Relaxed structures: Im-3m Ta(100) on Fm-3m LaSe(100)

9 cells of Ta(100) on 5 of LaSe(100), with [010] along [01-3]; the film is strained by −2.7% and −2.7% in the plane and +3.8% along its normal. The learned potential PET-MAD placed the film on the substrate, for up to three pairs of terminations. DFT then relaxed up to 6 Å on each side of the interface, with the rest of the substrate held and the rest of the film rigid, and the same atoms of each slab alone.

The interface (La20Se20Ta63), relaxed in r2SCAN+rVV10:
103
Lattice="4.3016 8.6033 0 -8.6033 4.3016 0 0 0 35.84" pbc="T T F"
Se -0.001 0.008 7.012
Se -4.303 4.31 7.012
Se -0.001 4.31 7.012
Se -4.303 8.611 7.012
Se -0.001 8.611 7.012
La -2.153 2.159 7.306
La -6.455 6.461 7.306
La -2.153 6.461 7.306
La 2.149 6.461 7.306
La -2.153 10.762 7.306
La -0.001 0.003 10.162
Se -2.152 2.154 10.207
La -4.303 4.304 10.162
La -0.001 4.304 10.162
Se -6.454 6.455 10.207
Se -2.152 6.455 10.207
Se 2.15 6.455 10.207
La -4.303 8.606 10.162
La -0.001 8.606 10.162
Se -2.152 10.757 10.207
La -2.15 2.15 13.18
Se -8.591 4.298 13.231
Se -4.294 4.318 13.191
La 2.152 6.443 13.247
La -6.431 6.46 13.235
Se 0.02 8.582 13.174
La -2.123 10.747 13.192
Se 0.004 4.298 13.252
Se -4.285 8.607 13.261
La -2.14 6.455 13.354
Se -2.088 2.051 16.123
Se -2.154 10.851 16.147
La -4.154 4.156 16.237
La -0.097 8.763 16.204
La -8.579 4.289 16.279
Se -6.294 6.402 16.259
Se 2.025 6.496 16.324
La 0.09 4.185 16.361
La -4.309 8.677 16.389
Se -2.105 6.442 16.646
Ta -2.625 1.582 18.71
Ta 0.154 6.926 18.704
Ta -1.467 11.281 18.721
Ta -1.603 4.615 18.827
Ta 2.837 5.828 18.831
Ta -4.183 5.93 18.752
Ta -6.933 7.033 18.82
Ta -2.478 8.259 18.828
Ta -8.492 4.282 19.136
Ta -0.608 2.221 20.447
Ta -3.539 3.589 20.401
Ta -0.531 9.267 20.392
Ta -3.464 10.633 20.446
Ta -6.295 4.967 20.486
Ta 0.804 4.959 20.462
Ta -4.876 7.895 20.456
Ta 2.215 7.887 20.479
Ta -2.023 6.43 20.664
Ta -2.759 1.431 22.123
Ta -5.616 2.818 22.127
Ta -8.49 4.274 22.105
Ta -7.062 7.141 22.14
Ta -5.606 10.011 22.144
Ta -1.325 4.254 22.185
Ta -4.224 5.694 22.191
Ta 0.157 7.163 22.194
Ta -2.743 8.595 22.185
Ta -0.603 2.124 23.875
Ta -3.471 3.558 23.875
Ta -6.338 4.992 23.875
Ta 0.831 4.992 23.875
Ta -2.037 6.426 23.875
Ta -4.905 7.859 23.875
Ta 2.265 7.859 23.875
Ta -0.603 9.293 23.875
Ta -3.471 10.727 23.875
Ta -2.756 1.406 25.603
Ta -5.624 2.84 25.603
Ta -8.492 4.274 25.603
Ta -1.322 4.274 25.603
Ta -4.19 5.708 25.603
Ta -7.058 7.142 25.603
Ta 0.112 7.142 25.603
Ta -2.756 8.576 25.603
Ta -5.624 10.009 25.603
Ta -0.607 2.123 27.311
Ta -3.475 3.557 27.311
Ta -6.343 4.99 27.311
Ta 0.827 4.99 27.311
Ta -2.041 6.424 27.311
Ta -4.909 7.858 27.311
Ta 2.261 7.858 27.311
Ta -0.607 9.292 27.311
Ta -3.475 10.726 27.311
Ta -2.759 1.407 28.839
Ta -5.627 2.841 28.839
Ta -8.495 4.275 28.839
Ta -1.325 4.275 28.839
Ta -4.193 5.709 28.839
Ta -7.061 7.143 28.839
Ta 0.109 7.143 28.839
Ta -2.759 8.577 28.839
Ta -5.627 10.011 28.839

The strained slab of Im-3m Ta(100) alone (Ta63), relaxed in r2SCAN+rVV10:
63
Lattice="4.3016 8.6033 0 -8.6033 4.3016 0 0 0 23.04" pbc="T T F"
Ta -2.737 1.406 6.513
Ta -5.605 2.84 6.513
Ta -8.472 4.273 6.513
Ta -1.303 4.273 6.513
Ta -4.171 5.707 6.513
Ta -7.039 7.141 6.513
Ta 0.131 7.142 6.513
Ta -2.736 8.576 6.513
Ta -5.604 10.01 6.513
Ta -0.586 2.123 8.079
Ta -3.454 3.557 8.079
Ta -6.321 4.99 8.079
Ta 0.848 4.99 8.078
Ta -2.02 6.425 8.078
Ta -4.887 7.858 8.078
Ta 2.282 7.858 8.079
Ta -0.586 9.292 8.079
Ta -3.453 10.726 8.079
Ta -2.736 1.406 9.749
Ta -5.604 2.84 9.749
Ta -8.472 4.274 9.749
Ta -1.302 4.274 9.748
Ta -4.17 5.708 9.748
Ta -7.038 7.141 9.748
Ta 0.131 7.141 9.748
Ta -2.737 8.575 9.748
Ta -5.604 10.009 9.748
Ta -0.586 2.123 11.518
Ta -3.454 3.556 11.518
Ta -6.322 4.99 11.518
Ta 0.848 4.99 11.518
Ta -2.02 6.424 11.518
Ta -4.888 7.858 11.518
Ta 2.282 7.858 11.518
Ta -0.586 9.292 11.518
Ta -3.454 10.726 11.518
Ta -2.739 1.405 13.246
Ta -5.607 2.839 13.246
Ta -8.475 4.273 13.246
Ta -1.305 4.273 13.246
Ta -4.173 5.707 13.246
Ta -7.041 7.14 13.246
Ta 0.128 7.14 13.246
Ta -2.739 8.574 13.246
Ta -5.607 10.008 13.246
Ta -0.59 2.121 14.954
Ta -3.458 3.555 14.954
Ta -6.326 4.989 14.954
Ta 0.844 4.989 14.954
Ta -2.024 6.423 14.954
Ta -4.892 7.857 14.954
Ta 2.278 7.857 14.954
Ta -0.59 9.291 14.954
Ta -3.458 10.725 14.954
Ta -2.742 1.406 16.482
Ta -5.61 2.84 16.482
Ta -8.478 4.274 16.482
Ta -1.308 4.274 16.482
Ta -4.176 5.708 16.482
Ta -7.044 7.141 16.482
Ta 0.125 7.141 16.482
Ta -2.742 8.575 16.482
Ta -5.61 10.009 16.482
